Relaxed crystal structures

HfTi2O3N2 (Cmcm), relaxed in r2SCAN:
{"group": "Cmcm", "cell": {"a": 3.851, "b": 9.902, "c": 10.348}, "sites": [["Hf", "4c", 0, 0.1959, 0.25], ["Ti", "8f", 0, 0.1448, 0.5461], ["O", "4c", 0, 0.7642, 0.25], ["O", "8f", 0, 0.0424, 0.1136], ["N", "8f", 0, 0.3076, 0.0699]]}

MgNb2O3N2 (Cmcm), relaxed in r2SCAN:
{"group": "Cmcm", "cell": {"a": 3.9, "b": 9.975, "c": 10.317}, "sites": [["Mg", "4c", 0, 0.184, 0.25], ["Nb", "8f", 0, 0.1461, 0.5648], ["O", "4c", 0, 0.7694, 0.25], ["O", "8f", 0, 0.041, 0.1114], ["N", "8f", 0, 0.3038, 0.0703]]}

MgTa2O3N2 (Cmcm), relaxed in r2SCAN:
{"group": "Cmcm", "cell": {"a": 3.92, "b": 9.979, "c": 10.239}, "sites": [["Mg", "4c", 0, 0.187, 0.25], ["Ta", "8f", 0, 0.1456, 0.5632], ["O", "4c", 0, 0.7734, 0.25], ["O", "8f", 0, 0.0425, 0.1118], ["N", "8f", 0, 0.3066, 0.0689]]}

ScTa2O2N3 (Cmcm), relaxed in r2SCAN:
{"group": "Cmcm", "cell": {"a": 3.973, "b": 10.045, "c": 10.384}, "sites": [["Sc", "4c", 0, 0.1945, 0.25], ["Ta", "8f", 0, 0.1462, 0.5687], ["N", "4c", 0, 0.7775, 0.25], ["O", "8f", 0, 0.0415, 0.1121], ["N", "8f", 0, 0.3071, 0.0654]]}
